Relaxed structures from a DFT study of interstitial S at the 1/2⟨110⟩ 60° dislocation in Cu (Fm-3m)

They can include metastable forms and reference structures, such as a clean host or a free molecule. Learned potentials proposed many of the starting structures, and made any amorphous part.

The defect in the dipole's cell (Cu630S), relaxed in PBEsol with the first 420 atoms held:
631
Lattice="38.3183 0 -0.6299 1.134 24.7042 0.6525 0 0 7.559" pbc="T T T"
Cu 37.302 9.267 -0.253
Cu 34.447 11.239 -0.177
Cu 31.819 0.883 -0.057
Cu 28.772 2.868 -0.083
Cu 25.798 4.902 -0.086
Cu 21.376 4.965 -0.121
Cu 16.905 5.121 -0.135
Cu 22.924 6.986 -0.073
Cu 27.272 6.958 -0.053
Cu 31.613 7.018 -0.056
Cu 18.603 7.118 -0.092
Cu 35.933 7.139 -0.117
Cu 33.022 9.123 -0.106
Cu 30.176 11.139 -0.064
Cu 31.607 13.244 -0.091
Cu 36.321 1.027 0.007
Cu 33.232 2.956 -0.027
Cu 37.722 3.107 0.033
Cu 30.205 4.933 -0.049
Cu 34.618 5.036 -0.019
Cu 24.434 9.028 -0.037
Cu 28.729 9.04 -0.048
Cu 20.152 9.137 -0.045
Cu 1.882 7.311 0.271
Cu 33.239 19.514 0.436
Cu 34.638 21.572 0.59
Cu 36.044 23.65 0.636
Cu 2.519 1.179 0.718
Cu 0.779 5.183 0.729
Cu 37.773 19.651 0.664
Cu 39.147 21.733 0.676
Cu 3.948 3.23 0.837
Cu 36.519 17.538 0.844
Cu 7.054 1.239 0.867
Cu 38.01 13.446 0.908
Cu 11.574 1.232 0.953
Cu 8.514 3.272 1.002
Cu 5.376 5.264 1.049
Cu 36.582 11.314 0.997
Cu 35.155 15.408 1.004
Cu 13.071 3.241 1.051
Cu 19.151 5.034 1.129
Cu 14.624 5.216 1.125
Cu 9.965 5.306 1.124
Cu 38.073 7.225 1.056
Cu 35.164 9.186 1.094
Cu 33.741 13.292 1.095
Cu 34.068 0.947 1.237
Cu 31.001 2.902 1.207
Cu 23.59 4.921 1.154
Cu 28.002 4.907 1.194
Cu 32.408 4.977 1.225
Cu 20.756 7.04 1.176
Cu 25.098 6.959 1.198
Cu 29.444 6.98 1.209
Cu 33.777 7.071 1.185
Cu 16.478 7.215 1.163
Cu 8.213 7.37 1.197
Cu 12.332 7.409 1.169
Cu 26.582 9.021 1.222
Cu 22.288 9.067 1.22
Cu 30.876 9.075 1.191
Cu 18.027 9.23 1.212
Cu 13.807 9.441 1.219
Cu 9.595 9.493 1.25
Cu 32.311 11.181 1.15
Cu 35.471 3.026 1.258
Cu 36.843 5.107 1.274
Cu 5.38 9.435 1.33
Cu 6.79 11.538 1.327
Cu 15.279 11.455 1.26
Cu 11.032 11.574 1.276
Cu 8.23 13.638 1.325
Cu 12.496 13.624 1.302
Cu 9.696 15.72 1.333
Cu 6.839 17.767 1.347
Cu 3.883 19.775 1.335
Cu 2.234 23.81 1.326
Cu 4.005 7.338 1.35
Cu 2.533 11.462 1.442
Cu 3.964 13.57 1.393
Cu 1.111 15.571 1.445
Cu 5.401 15.675 1.358
Cu 2.503 17.683 1.365
Cu 11.186 17.778 1.36
Cu 8.288 19.837 1.367
Cu 12.703 19.811 1.406
Cu 5.296 21.849 1.355
Cu 9.753 21.882 1.421
Cu 6.732 23.905 1.412
Cu 1.119 9.351 1.524
Cu 11.227 23.913 1.505
Cu 0.26 1.11 1.93
Cu 35.528 19.575 1.856
Cu 36.899 21.653 1.904
Cu 33.785 23.576 1.852
Cu 38.3 23.733 1.927
Cu 1.669 3.186 1.986
Cu 38.663 17.619 2.031
Cu 4.785 1.219 2.052
Cu 9.318 1.248 2.18
Cu 13.827 1.177 2.232
Cu 6.231 3.251 2.2
Cu 3.078 5.236 2.17
Cu 38.716 11.397 2.162
Cu 37.29 15.494 2.156
Cu 34.39 17.446 2.242
Cu 15.343 3.156 2.32
Cu 10.794 3.279 2.294
Cu 37.302 9.267 2.267
Cu 34.447 11.239 2.343
Cu 35.876 13.363 2.262
Cu 28.772 2.868 2.437
Cu 25.798 4.902 2.434
Cu 21.376 4.965 2.399
Cu 16.905 5.121 2.384
Cu 7.662 5.286 2.365
Cu 12.299 5.29 2.387
Cu 22.924 6.986 2.447
Cu 18.603 7.118 2.427
Cu 35.933 7.139 2.403
Cu 14.389 7.326 2.424
Cu 10.282 7.41 2.438
Cu 33.022 9.123 2.414
Cu 31.607 13.244 2.429
Cu 33.018 15.344 2.383
Cu 31.819 0.883 2.463
Cu 36.321 1.027 2.526
Cu 33.232 2.956 2.492
Cu 30.205 4.933 2.47
Cu 34.618 5.036 2.501
Cu 27.272 6.958 2.466
Cu 31.613 7.018 2.463
Cu 6.117 7.343 2.503
Cu 24.434 9.028 2.483
Cu 28.729 9.04 2.472
Cu 20.152 9.137 2.475
Cu 15.915 9.339 2.473
Cu 7.49 9.461 2.54
Cu 11.7 9.499 2.49
Cu 30.176 11.139 2.456
Cu 13.156 11.537 2.525
Cu 37.722 3.107 2.552
Cu 4.665 11.505 2.634
Cu 8.911 11.566 2.556
Cu 6.098 13.609 2.611
Cu 10.362 13.648 2.569
Cu 7.548 15.706 2.6
Cu 11.843 15.705 2.593
Cu 4.669 17.732 2.61
Cu 9.011 17.784 2.611
Cu 1.675 19.72 2.579
Cu 6.086 19.815 2.609
Cu 10.493 19.836 2.647
Cu 3.066 21.799 2.589
Cu 7.524 21.876 2.647
Cu 4.482 23.87 2.623
Cu 3.256 9.406 2.669
Cu 1.828 13.517 2.715
Cu 3.254 15.63 2.651
Cu 11.98 21.866 2.709
Cu 8.982 23.918 2.724
Cu 1.882 7.311 2.79
Cu 13.468 23.881 2.791
Cu 33.239 19.514 2.956
Cu 34.638 21.572 3.11
Cu 2.519 1.179 3.238
Cu 0.779 5.183 3.249
Cu 37.773 19.651 3.183
Cu 39.147 21.733 3.195
Cu 36.044 23.65 3.156
Cu 7.054 1.239 3.387
Cu 3.948 3.23 3.357
Cu 38.01 13.446 3.427
Cu 36.519 17.538 3.364
Cu 11.574 1.232 3.472
Cu 8.514 3.272 3.521
Cu 36.582 11.314 3.517
Cu 35.155 15.408 3.524
Cu 13.071 3.241 3.571
Cu 19.151 5.034 3.649
Cu 14.624 5.216 3.644
Cu 5.376 5.264 3.569
Cu 9.965 5.306 3.644
Cu 38.073 7.225 3.576
Cu 35.164 9.186 3.614
Cu 33.741 13.292 3.615
Cu 31.001 2.902 3.727
Cu 23.59 4.921 3.674
Cu 28.002 4.907 3.713
Cu 32.408 4.977 3.744
Cu 20.756 7.04 3.696
Cu 25.098 6.959 3.718
Cu 29.444 6.98 3.729
Cu 33.777 7.071 3.705
Cu 16.478 7.215 3.683
Cu 8.213 7.37 3.717
Cu 12.332 7.409 3.689
Cu 26.582 9.021 3.741
Cu 22.288 9.067 3.739
Cu 30.876 9.075 3.711
Cu 18.027 9.23 3.732
Cu 13.807 9.441 3.739
Cu 32.311 11.181 3.669
Cu 34.068 0.947 3.757
Cu 35.471 3.026 3.777
Cu 36.843 5.107 3.793
Cu 5.38 9.435 3.849
Cu 9.595 9.493 3.769
Cu 6.79 11.538 3.847
Cu 15.279 11.455 3.779
Cu 11.032 11.574 3.796
Cu 8.23 13.638 3.844
Cu 12.496 13.624 3.822
Cu 2.234 23.81 3.846
Cu 4.005 7.338 3.87
Cu 3.964 13.57 3.913
Cu 5.401 15.675 3.878
Cu 9.696 15.72 3.853
Cu 2.503 17.683 3.885
Cu 6.839 17.767 3.866
Cu 11.186 17.778 3.88
Cu 3.883 19.775 3.854
Cu 8.288 19.837 3.887
Cu 12.703 19.811 3.925
Cu 5.296 21.849 3.875
Cu 9.753 21.882 3.941
Cu 6.732 23.905 3.932
Cu 1.119 9.351 4.043
Cu 2.533 11.462 3.961
Cu 1.111 15.571 3.965
Cu 11.227 23.913 4.024
Cu 0.26 1.11 4.449
Cu 35.528 19.575 4.376
Cu 36.899 21.653 4.424
Cu 33.785 23.576 4.372
Cu 38.3 23.733 4.447
Cu 1.669 3.186 4.505
Cu 38.663 17.619 4.55
Cu 4.785 1.219 4.571
Cu 9.318 1.248 4.7
Cu 6.231 3.251 4.719
Cu 3.078 5.236 4.69
Cu 38.716 11.397 4.681
Cu 37.29 15.494 4.676
Cu 13.827 1.177 4.751
Cu 15.343 3.156 4.84
Cu 10.794 3.279 4.814
Cu 37.302 9.267 4.786
Cu 35.876 13.363 4.781
Cu 34.39 17.446 4.762
Cu 21.376 4.965 4.919
Cu 16.905 5.121 4.904
Cu 7.662 5.286 4.885
Cu 12.299 5.29 4.907
Cu 18.603 7.118 4.947
Cu 35.933 7.139 4.922
Cu 14.389 7.326 4.943
Cu 33.022 9.123 4.934
Cu 34.447 11.239 4.862
Cu 31.607 13.244 4.948
Cu 33.018 15.344 4.902
Cu 31.819 0.883 4.982
Cu 36.321 1.027 5.046
Cu 28.772 2.868 4.956
Cu 33.232 2.956 5.012
Cu 25.798 4.902 4.953
Cu 30.205 4.933 4.99
Cu 34.618 5.036 5.02
Cu 22.924 6.986 4.966
Cu 27.272 6.958 4.986
Cu 31.613 7.018 4.983
Cu 6.117 7.343 5.022
Cu 10.282 7.41 4.958
Cu 24.434 9.028 5.003
Cu 28.729 9.04 4.992
Cu 20.152 9.137 4.994
Cu 15.915 9.339 4.992
Cu 11.7 9.499 5.01
Cu 30.176 11.139 4.975
Cu 13.156 11.537 5.045
Cu 37.722 3.107 5.072
Cu 7.49 9.461 5.06
Cu 8.911 11.566 5.076
Cu 6.098 13.609 5.131
Cu 10.362 13.648 5.089
Cu 7.548 15.706 5.12
Cu 11.843 15.705 5.113
Cu 4.669 17.732 5.129
Cu 9.011 17.784 5.13
Cu 1.675 19.72 5.099
Cu 6.086 19.815 5.129
Cu 3.066 21.799 5.109
Cu 4.482 23.87 5.142
Cu 3.256 9.406 5.188
Cu 4.665 11.505 5.153
Cu 1.828 13.517 5.234
Cu 3.254 15.63 5.17
Cu 10.493 19.836 5.167
Cu 7.524 21.876 5.167
Cu 11.98 21.866 5.229
Cu 8.982 23.918 5.244
Cu 1.882 7.311 5.31
Cu 13.468 23.881 5.311
Cu 33.239 19.514 5.476
Cu 34.638 21.571 5.63
Cu 37.773 19.651 5.703
Cu 39.147 21.733 5.715
Cu 36.044 23.65 5.675
Cu 2.519 1.179 5.758
Cu 0.779 5.183 5.768
Cu 7.054 1.239 5.907
Cu 3.948 3.23 5.877
Cu 38.01 13.446 5.947
Cu 36.519 17.538 5.883
Cu 11.574 1.232 5.992
Cu 8.514 3.272 6.041
Cu 36.582 11.314 6.036
Cu 35.155 15.408 6.043
Cu 13.071 3.241 6.09
Cu 5.376 5.264 6.088
Cu 38.073 7.225 6.096
Cu 35.164 9.186 6.133
Cu 33.741 13.292 6.134
Cu 31.001 2.902 6.247
Cu 23.59 4.921 6.194
Cu 28.002 4.907 6.233
Cu 19.151 5.034 6.168
Cu 14.624 5.216 6.164
Cu 9.965 5.306 6.164
Cu 20.756 7.04 6.215
Cu 25.098 6.959 6.237
Cu 29.444 6.98 6.249
Cu 33.777 7.071 6.224
Cu 16.478 7.215 6.202
Cu 8.213 7.37 6.236
Cu 12.332 7.409 6.209
Cu 30.876 9.075 6.231
Cu 32.311 11.181 6.189
Cu 34.068 0.947 6.277
Cu 35.471 3.026 6.297
Cu 32.408 4.977 6.264
Cu 36.843 5.107 6.313
Cu 26.582 9.021 6.261
Cu 22.288 9.067 6.259
Cu 18.027 9.23 6.251
Cu 13.807 9.441 6.258
Cu 9.595 9.493 6.289
Cu 15.279 11.455 6.299
Cu 11.032 11.574 6.316
Cu 12.496 13.624 6.342
Cu 4.005 7.338 6.389
Cu 5.38 9.435 6.369
Cu 6.79 11.538 6.367
Cu 3.964 13.57 6.433
Cu 8.23 13.638 6.364
Cu 5.401 15.675 6.397
Cu 9.696 15.72 6.373
Cu 2.503 17.683 6.404
Cu 6.839 17.767 6.386
Cu 11.186 17.778 6.4
Cu 3.883 19.775 6.374
Cu 8.288 19.837 6.406
Cu 12.703 19.811 6.445
Cu 5.296 21.849 6.395
Cu 2.234 23.81 6.365
Cu 2.533 11.462 6.481
Cu 1.111 15.571 6.484
Cu 9.753 21.882 6.461
Cu 6.732 23.905 6.452
Cu 11.227 23.913 6.544
Cu 1.119 9.351 6.563
Cu 35.528 19.575 6.895
Cu 36.899 21.653 6.944
Cu 33.785 23.576 6.892
Cu 0.26 1.11 6.969
Cu 1.669 3.186 7.025
Cu 38.3 23.733 6.966
Cu 4.785 1.219 7.091
Cu 38.663 17.619 7.07
Cu 9.318 1.248 7.22
Cu 6.231 3.251 7.239
Cu 3.078 5.236 7.209
Cu 38.716 11.397 7.201
Cu 37.29 15.494 7.196
Cu 13.827 1.177 7.271
Cu 10.794 3.279 7.334
Cu 35.876 13.363 7.301
Cu 34.39 17.446 7.281
Cu 15.343 3.156 7.359
Cu 7.662 5.286 7.405
Cu 12.299 5.29 7.426
Cu 33.018 15.344 7.422
Cu 6.117 7.343 7.542
Cu 14.389 7.326 7.463
Cu 10.282 7.41 7.478
Cu 15.915 9.339 7.512
Cu 11.7 9.499 7.53
Cu 7.49 9.461 7.58
Cu 13.156 11.537 7.565
Cu 8.911 11.566 7.595
Cu 10.362 13.648 7.61
Cu 7.548 15.706 7.64
Cu 11.843 15.705 7.633
Cu 4.669 17.732 7.649
Cu 1.675 19.72 7.619
Cu 6.086 19.815 7.648
Cu 3.066 21.799 7.628
Cu 3.256 9.406 7.708
Cu 4.665 11.505 7.673
Cu 6.098 13.609 7.651
Cu 3.254 15.63 7.69
Cu 9.011 17.784 7.651
Cu 10.493 19.836 7.686
Cu 7.524 21.876 7.688
Cu 11.98 21.866 7.75
Cu 4.482 23.87 7.662
Cu 1.828 13.517 7.754
Cu 8.982 23.918 7.763
Cu 13.468 23.881 7.83
Cu 18.333 1.01 -0.251
Cu 22.834 0.837 -0.197
Cu 19.855 2.972 -0.172
Cu 27.323 0.831 -0.136
Cu 24.317 2.866 -0.134
Cu 25.914 11.086 -0.021
Cu 21.644 11.157 -0.006
Cu 23.117 13.174 0.021
Cu 27.36 13.184 -0.017
Cu 24.585 15.205 0.04
Cu 28.784 15.281 -0.012
Cu 30.181 17.386 0.007
Cu 26.016 17.347 0.068
Cu 21.846 17.394 0.116
Cu 24.327 19.416 0.147
Cu 28.747 19.457 0.191
Cu 19.1 19.611 0.278
Cu 25.579 21.49 0.339
Cu 20.872 21.634 0.303
Cu 30.112 21.502 0.426
Cu 22.463 23.545 0.353
Cu 27.01 23.503 0.436
Cu 31.531 23.539 0.54
Cu 20.588 0.906 1.031
Cu 16.079 1.102 0.991
Cu 25.07 0.812 1.087
Cu 22.09 2.9 1.105
Cu 17.603 3.068 1.071
Cu 32.289 17.386 1.143
Cu 29.568 0.847 1.165
Cu 26.541 2.856 1.15
Cu 23.778 11.101 1.25
Cu 28.044 11.106 1.22
Cu 29.482 13.201 1.21
Cu 30.899 15.297 1.195
Cu 19.519 11.248 1.255
Cu 25.245 13.152 1.264
Cu 20.991 13.266 1.289
Cu 16.753 13.468 1.297
Cu 22.459 15.273 1.316
Cu 26.682 15.26 1.281
Cu 18.237 15.489 1.338
Cu 13.979 15.65 1.336
Cu 23.937 17.26 1.327
Cu 28.082 17.374 1.324
Cu 19.764 17.519 1.38
Cu 15.479 17.674 1.387
Cu 26.478 19.431 1.38
Cu 21.51 19.533 1.477
Cu 31.021 19.477 1.535
Cu 17.014 19.698 1.473
Cu 23.203 21.477 1.512
Cu 18.628 21.7 1.534
Cu 14.197 21.83 1.474
Cu 27.831 21.467 1.644
Cu 20.191 23.663 1.603
Cu 15.704 23.828 1.554
Cu 24.732 23.467 1.667
Cu 29.258 23.509 1.743
Cu 32.384 21.53 1.761
Cu 22.829 0.832 2.319
Cu 18.33 1.016 2.269
Cu 19.856 2.972 2.346
Cu 27.307 0.818 2.382
Cu 24.314 2.862 2.383
Cu 25.913 11.086 2.498
Cu 21.644 11.16 2.512
Cu 17.398 11.35 2.516
Cu 23.115 13.184 2.539
Cu 27.364 13.173 2.5
Cu 28.793 15.266 2.501
Cu 30.205 17.365 2.511
Cu 23.809 19.373 2.519
Cu 18.871 13.366 2.554
Cu 14.626 13.557 2.559
Cu 24.581 15.207 2.558
Cu 20.347 15.385 2.591
Cu 16.113 15.579 2.597
Cu 21.866 17.404 2.62
Cu 25.986 17.358 2.601
Cu 17.64 17.607 2.643
Cu 13.337 17.735 2.632
Cu 28.85 19.448 2.665
Cu 19.283 19.621 2.728
Cu 14.858 19.763 2.69
Cu 20.913 21.592 2.795
Cu 16.403 21.776 2.761
Cu 17.939 23.755 2.839
Cu 25.493 21.34 2.87
Cu 30.137 21.514 2.94
Cu 22.462 23.539 2.875
Cu 26.966 23.462 2.953
Cu 31.537 23.544 3.057
Cu 16.079 1.101 3.514
Cu 25.063 0.815 3.604
Cu 20.589 0.906 3.554
Cu 22.09 2.902 3.623
Cu 17.603 3.067 3.592
Cu 29.577 0.855 3.683
Cu 26.539 2.856 3.668
Cu 28.044 11.105 3.743
Cu 29.482 13.2 3.733
Cu 30.898 15.297 3.72
Cu 32.289 17.39 3.669
Cu 23.778 11.101 3.767
Cu 19.517 11.245 3.773
Cu 25.246 13.147 3.784
Cu 20.988 13.259 3.808
Cu 16.75 13.465 3.815
Cu 26.688 15.246 3.789
Cu 22.456 15.265 3.837
Cu 23.928 17.259 3.845
Cu 28.127 17.338 3.817
Cu 26.788 19.413 3.814
Cu 18.229 15.483 3.855
Cu 13.979 15.65 3.855
Cu 19.75 17.502 3.902
Cu 15.489 17.675 3.896
Cu 21.516 19.511 3.973
Cu 17.035 19.695 3.95
Cu 23.221 21.456 4.028
Cu 18.639 21.694 4.028
Cu 14.193 21.831 3.998
Cu 31.008 19.48 4.066
Cu 20.192 23.662 4.108
Cu 15.701 23.828 4.079
Cu 27.893 21.515 4.153
Cu 24.717 23.475 4.173
Cu 32.388 21.53 4.283
Cu 29.284 23.533 4.259
Cu 24.713 19.474 4.704
Cu 22.827 0.84 4.837
Cu 18.332 1.009 4.788
Cu 27.332 0.844 4.904
Cu 24.315 2.866 4.903
Cu 19.854 2.974 4.867
Cu 25.913 11.084 5.019
Cu 21.644 11.156 5.032
Cu 17.397 11.347 5.035
Cu 27.36 13.177 5.024
Cu 28.788 15.27 5.028
Cu 30.195 17.377 5.042
Cu 23.116 13.176 5.059
Cu 18.867 13.356 5.072
Cu 14.625 13.555 5.078
Cu 24.586 15.205 5.07
Cu 20.334 15.358 5.114
Cu 16.105 15.571 5.117
Cu 26.04 17.342 5.082
Cu 13.338 17.735 5.148
Cu 21.807 17.312 5.15
Cu 17.608 17.586 5.162
Cu 28.807 19.46 5.242
Cu 19.155 19.596 5.186
Cu 14.87 19.76 5.205
Cu 20.874 21.615 5.291
Cu 16.417 21.764 5.277
Cu 25.632 21.551 5.394
Cu 22.464 23.529 5.391
Cu 17.945 23.742 5.359
Cu 30.136 21.517 5.461
Cu 27.033 23.537 5.477
Cu 31.541 23.545 5.578
S 22.983 19.203 5.9
Cu 16.078 1.1 6.031
Cu 25.07 0.825 6.127
Cu 20.588 0.909 6.069
Cu 22.091 2.902 6.145
Cu 17.604 3.065 6.111
Cu 29.579 0.853 6.205
Cu 26.541 2.86 6.19
Cu 30.897 15.301 6.24
Cu 32.283 17.394 6.191
Cu 23.778 11.098 6.288
Cu 28.044 11.107 6.262
Cu 19.517 11.243 6.294
Cu 25.244 13.149 6.303
Cu 29.482 13.203 6.253
Cu 20.99 13.253 6.329
Cu 16.748 13.46 6.336
Cu 26.681 15.262 6.313
Cu 22.461 15.251 6.364
Cu 18.221 15.469 6.378
Cu 13.977 15.648 6.375
Cu 23.976 17.221 6.373
Cu 28.099 17.37 6.35
Cu 19.699 17.476 6.433
Cu 15.475 17.669 6.42
Cu 26.566 19.45 6.416
Cu 17.026 19.683 6.48
Cu 14.198 21.829 6.516
Cu 30.992 19.482 6.589
Cu 21.034 19.56 6.62
Cu 23.215 21.476 6.587
Cu 18.653 21.669 6.552
Cu 20.193 23.66 6.631
Cu 15.703 23.825 6.596
Cu 27.873 21.507 6.671
Cu 24.724 23.496 6.698
Cu 32.38 21.528 6.804
Cu 29.285 23.528 6.783
Cu 17.399 11.349 7.555
Cu 18.872 13.364 7.594
Cu 14.625 13.555 7.599
Cu 20.349 15.381 7.63
Cu 16.106 15.57 7.639
Cu 17.599 17.585 7.695
Cu 13.336 17.736 7.671
Cu 14.868 19.76 7.726
Cu 16.42 21.763 7.794
Cu 17.946 23.745 7.873
